Computed properties of Zr4Zn2ON (Amm2)

This crystal was modelled from Ti2ZnO (Cmcm; itself a constructed crystal) by replacing Ti by Zr, then replacing 50% of the O by N in an ordered pattern.

Method
The geometry is from r2SCAN (500 eV cutoff) under symmetry constraints. Values from the hybrid HSE06, PBEsol and the machine-learned potential MACE-MPA-0 follow a separate relaxation.

Computing times, on virtual CPUs of a shared Intel Xeon server
Method | k-points | One run
r2SCAN | 12×9×12 | 4.6 min on 2 CPUs
PBEsol | 12×9×12 | 4.4 min on 1 CPU
r2SCAN (second run) | 12×9×12 | 2.3 min on 2 CPUs
HSE06 | 10×7×10 | 2.4 min on 12 CPUs
MACE-MPA-0 | n/a | under 1 s on 1 CPU
One run is the wall time to compute the 8-atom cell from scratch, at fixed geometry with those k-points, plus any analysis of its bands, orbitals and charges, which differs between methods.

HSE06 tends to make a metal's bands too wide and its moments too large, so a GGA is often nearer to measurement. The density of states is a broadened average over interpolated bands, and can be 20% or more from the value at the Fermi level itself.

Structure
The crystal is orthorhombic (Amm2). Its primitive cell in fractional coordinates:
a, b, c = 3.275, 4.39, 8.78 Å; α, β, γ = 90°, 79.25°, 90°
N 0.6985 0.75 0.6031
O 0.3005 0.25 0.3989
Zr 0.1058 0.75 0.7883
Zr 0.8998 0.25 0.2004
Zr 0.2902 0.75 0.4196
Zr 0.7058 0.25 0.5883
Zn 0.4602 0.75 0.0796
Zn 0.5392 0.25 0.9217

Properties
Property | r2SCAN | HSE06 | PBEsol | MACE-MPA-0
Formation energy (eV/atom) | −1.321 | −1.255 | −1.305 | −1.232
Volume per atom (Å³) | 15.50 | 15.49 | 15.11 | 15.76
Bulk modulus (GPa) | 150 | n/a | 153 | 152
Density of states within 0.4 eV of E_F (states/eV per atom) | 0.47 | 0.39 | 0.50 | n/a
Shear modulus (GPa) | 85 | n/a | 84 | 73
Debye temperature from elasticity (K) | 461 | n/a | 456 | 430

It has no band gap in r2SCAN, and the states at the Fermi level are mainly Zr d. It has none in HSE06 either.

Stability
At 0 K, PBEsol finds no imaginary vibration at the zone centre, though MACE-MPA-0 finds it unstable, with imaginary vibration in a supercell of 64 atoms (down to 49i cm⁻¹).